Relaxed structures from a DFT study of O at the asymmetric 52.2° grain boundary (3 -4 0)/(2 -11 10) (Σ75) in fcc Cu

They can include metastable forms and reference structures, such as a clean host or a free molecule. Learned potentials proposed many of the starting structures, and made any amorphous part.

The guest in the perfect crystal (144 Cu and 1 O atoms), relaxed in r2SCAN:
145
Lattice="13.1378 0 0 0.2433 13.1355 0 6.0823 -6.6827 9.5367" pbc="T T T"
Cu 13.192 12.894 0.02
Cu 8.505 11.748 0.139
Cu 10.875 12.409 0.073
Cu 6.103 11.064 0.2
Cu 1.21 9.704 0.334
Cu 3.653 10.398 0.262
Cu 11.909 8.99 0.406
Cu 7.051 7.653 0.525
Cu 9.485 8.321 0.472
Cu 4.622 6.981 0.599
Cu 12.896 5.61 0.743
Cu 2.196 6.312 0.671
Cu 10.448 4.929 0.801
Cu 5.604 3.562 0.932
Cu 8.025 4.24 0.861
Cu 3.19 2.894 1.012
Cu 11.402 1.499 1.142
Cu 8.999 0.81 1.192
Cu 6.596 0.12 1.263
Cu 13.818 2.382 1.289
Cu 4.198 -0.598 1.357
Cu 1.955 11.854 1.408
Cu 10.204 10.485 1.535
Cu 12.622 11.127 1.502
Cu 5.351 9.151 1.647
Cu 7.789 9.819 1.589
Cu 2.92 8.475 1.727
Cu 13.624 7.78 1.8
Cu 8.747 6.406 1.923
Cu 11.187 7.081 1.869
Cu 6.32 5.725 1.985
Cu 3.898 5.06 2.063
Cu 12.112 3.731 2.236
Cu 14.614 4.436 2.173
Cu 7.296 2.303 2.313
Cu 9.717 2.996 2.252
Cu 4.869 1.614 2.38
Cu 13.126 0.232 2.55
Cu 2.449 0.93 2.482
Cu 8.288 -1.126 2.643
Cu 10.708 -0.449 2.58
Cu 5.863 -1.818 2.715
Cu 3.654 10.639 2.784
Cu 11.912 9.241 2.94
Cu 14.354 9.943 2.867
Cu 7.05 7.899 3.024
Cu 9.485 8.57 2.992
Cu 4.624 7.226 3.118
Cu 15.334 6.563 3.204
Cu 10.44 5.178 3.332
Cu 12.888 5.874 3.278
Cu 5.59 3.788 3.443
Cu 8.019 4.472 3.378
Cu 3.158 3.114 3.519
Cu 11.439 1.746 3.64
Cu 9.009 1.059 3.696
Cu 13.867 2.442 3.662
Cu 4.142 -0.321 3.841
Cu 6.574 0.37 3.762
Cu 14.836 -1.003 3.905
Cu 9.979 -2.378 4.043
Cu 12.403 -1.701 3.988
Cu 7.795 10.084 4.086
Cu 5.348 9.405 4.151
Cu 13.624 8.027 4.329
Cu 16.06 8.719 4.25
Cu 8.748 6.649 4.434
Cu 11.183 7.337 4.398
Cu 6.318 5.96 4.491
Cu 3.891 5.287 4.578
Cu 12.162 3.929 4.727
Cu 14.6 4.619 4.672
Cu 7.302 2.537 4.828
Cu 9.734 3.229 4.761
Cu 4.869 1.848 4.893
Cu 13.14 0.486 5.045
Cu 15.578 1.166 4.981
Cu 8.283 -0.861 5.142
Cu 10.711 -0.19 5.092
Cu 5.84 -1.552 5.209
Cu 16.526 -2.237 5.285
Cu 11.674 -3.623 5.449
Cu 14.104 -2.934 5.374
Cu 7.048 8.149 5.487
Cu 9.483 8.836 5.504
Cu 4.621 7.467 5.63
Cu 15.331 6.784 5.714
Cu 10.463 5.398 5.832
Cu 12.895 6.096 5.787
Cu 5.594 4.015 5.95
Cu 8.029 4.712 5.89
Cu 16.307 3.34 6.03
Cu 13.88 2.664 6.121
Cu 9.01 1.299 6.216
Cu 11.443 1.979 6.152
Cu 6.574 0.601 6.282
Cu 14.834 -0.761 6.425
Cu 4.137 -0.089 6.352
Cu 12.406 -1.44 6.494
Cu 5.062 -3.454 6.639
Cu 7.559 -2.749 6.572
Cu 9.981 -2.11 6.551
Cu 15.8 -4.175 6.757
Cu 13.621 8.271 6.837
Cu 8.775 6.888 6.926
Cu 11.193 7.581 6.906
Cu 6.314 6.188 6.988
Cu 17.033 5.515 7.094
Cu 12.19 4.143 7.22
Cu 14.612 4.838 7.168
Cu 7.301 2.766 7.34
Cu 9.743 3.458 7.273
Cu 4.862 2.065 7.406
Cu 15.574 1.397 7.49
Cu 10.708 0.056 7.616
Cu 13.137 0.729 7.553
Cu 5.842 -1.32 7.744
Cu 8.282 -0.618 7.676
Cu 6.769 -4.604 7.831
Cu 16.53 -1.999 7.811
Cu 14.108 -2.684 7.885
Cu 9.273 -4.035 8.001
Cu 11.688 -3.363 7.952
Cu 17.486 -5.432 8.131
Cu 15.325 7.018 8.218
Cu 10.525 5.6 8.319
Cu 12.921 6.327 8.284
Cu 18.703 4.192 8.45
Cu 8.039 4.921 8.394
Cu 16.288 3.557 8.545
Cu 13.873 2.891 8.616
Cu 9.003 1.545 8.742
Cu 11.435 2.223 8.671
Cu 6.57 0.849 8.81
Cu 14.835 -0.52 8.943
Cu 17.275 0.153 8.877
Cu 12.404 -1.195 9.008
Cu 7.55 -2.522 9.14
Cu 9.977 -1.874 9.077
Cu 18.223 -3.219 9.204
Cu 13.405 -4.614 9.341
Cu 15.819 -3.933 9.272
O 7.049 -5.487 9.436
Cu 11.032 -5.293 9.408
Cu 8.799 -6.088 9.475

The guest in the perfect crystal (143 Cu and 1 O atoms), relaxed in r2SCAN:
144
Lattice="13.1378 0 0 0.2433 13.1355 0 6.0823 -6.6827 9.5367" pbc="T T T"
Cu 8.508 11.765 0.13
Cu 10.954 12.455 0.057
Cu 6.078 11.079 0.194
Cu 1.205 9.703 0.32
Cu 3.642 10.394 0.259
Cu 11.919 9.03 0.392
Cu 7.054 7.659 0.524
Cu 9.488 8.345 0.457
Cu 4.62 6.972 0.592
O 0.665 0.252 0.663
Cu 12.89 5.599 0.725
Cu 2.187 6.287 0.658
Cu 10.459 4.919 0.789
Cu 5.599 3.549 0.925
Cu 8.029 4.232 0.859
Cu 3.17 2.868 0.995
Cu 11.41 1.493 1.112
Cu 13.861 2.216 1.059
Cu 9.002 0.804 1.189
Cu 4.145 -0.564 1.329
Cu 6.573 0.121 1.257
Cu 12.632 11.189 1.445
Cu 1.96 11.849 1.397
Cu 10.215 10.525 1.519
Cu 7.785 9.834 1.586
Cu 2.915 8.461 1.717
Cu 5.351 9.146 1.654
Cu 13.621 7.772 1.784
Cu 8.757 6.412 1.913
Cu 11.19 7.093 1.851
Cu 3.893 5.043 2.05
Cu 6.324 5.725 1.981
Cu 14.592 4.351 2.114
Cu 12.158 3.667 2.18
Cu 7.298 2.299 2.316
Cu 9.725 2.986 2.251
Cu 4.875 1.617 2.383
Cu 13.113 0.241 2.547
Cu 2.478 0.945 2.495
Cu 10.692 -0.443 2.574
Cu 5.838 -1.816 2.716
Cu 8.263 -1.127 2.651
Cu 14.348 9.949 2.844
Cu 3.641 10.638 2.777
Cu 11.916 9.265 2.914
Cu 7.054 7.9 3.044
Cu 9.487 8.586 2.972
Cu 4.62 7.218 3.112
Cu 12.89 5.844 3.244
Cu 15.322 6.528 3.174
Cu 10.461 5.159 3.304
Cu 5.595 3.793 3.444
Cu 8.027 4.478 3.377
Cu 3.163 3.115 3.512
Cu 11.426 1.736 3.637
Cu 13.87 2.424 3.581
Cu 8.994 1.051 3.708
Cu 4.141 -0.325 3.847
Cu 6.566 0.366 3.775
Cu 14.844 -1.007 3.914
Cu 9.97 -2.377 4.037
Cu 12.401 -1.693 3.966
Cu 7.783 10.072 4.105
Cu 16.055 8.7 4.238
Cu 5.347 9.392 4.171
Cu 13.622 8.022 4.302
Cu 8.76 6.651 4.427
Cu 11.188 7.337 4.369
Cu 6.321 5.967 4.495
Cu 14.591 4.601 4.635
Cu 3.887 5.284 4.568
Cu 12.16 3.909 4.698
Cu 7.295 2.547 4.834
Cu 9.727 3.228 4.767
Cu 4.866 1.862 4.904
Cu 13.129 0.487 5.025
Cu 15.566 1.173 4.975
Cu 10.697 -0.201 5.097
Cu 5.838 -1.57 5.232
Cu 8.268 -0.885 5.163
Cu 16.543 -2.259 5.3
Cu 11.675 -3.621 5.429
Cu 14.106 -2.939 5.362
Cu 9.487 8.827 5.49
Cu 4.619 7.454 5.633
Cu 7.05 8.138 5.56
Cu 15.321 6.772 5.694
Cu 10.459 5.401 5.82
Cu 12.889 6.087 5.758
Cu 8.021 4.723 5.893
Cu 16.296 3.352 6.025
Cu 5.591 4.04 5.963
Cu 13.862 2.667 6.093
Cu 8.996 1.295 6.222
Cu 11.427 1.979 6.156
Cu 6.567 0.611 6.29
Cu 14.835 -0.76 6.423
Cu 4.134 -0.079 6.356
Cu 12.404 -1.448 6.488
Cu 7.541 -2.815 6.617
Cu 9.972 -2.134 6.553
Cu 5.103 -3.507 6.69
Cu 15.805 -4.184 6.75
Cu 13.62 8.262 6.821
Cu 8.749 6.892 6.94
Cu 11.189 7.577 6.883
Cu 6.316 6.211 7.027
Cu 14.595 4.84 7.15
Cu 17.031 5.529 7.091
Cu 12.159 4.155 7.214
Cu 9.728 3.469 7.282
Cu 17.998 2.096 7.414
Cu 7.29 2.787 7.352
Cu 13.133 0.732 7.543
Cu 15.569 1.419 7.481
Cu 10.703 0.043 7.611
Cu 5.835 -1.327 7.743
Cu 8.269 -0.643 7.679
Cu 16.539 -2.003 7.81
Cu 11.677 -3.38 7.945
Cu 14.109 -2.694 7.881
Cu 9.241 -4.065 8.006
Cu 17.519 -5.444 8.145
Cu 6.798 -4.748 8.056
Cu 15.33 7.015 8.21
Cu 10.458 5.644 8.337
Cu 12.895 6.33 8.275
Cu 8.015 4.954 8.391
Cu 16.301 3.599 8.542
Cu 18.728 4.289 8.474
Cu 13.866 2.908 8.607
Cu 8.999 1.532 8.737
Cu 11.429 2.222 8.673
Cu 6.566 0.843 8.804
Cu 14.837 -0.515 8.936
Cu 17.272 0.169 8.874
Cu 12.405 -1.202 9.004
Cu 7.538 -2.574 9.134
Cu 9.974 -1.888 9.069
Cu 18.236 -3.26 9.195
Cu 13.377 -4.631 9.334
Cu 15.813 -3.945 9.265
Cu 8.549 -5.99 9.445
Cu 10.944 -5.315 9.4
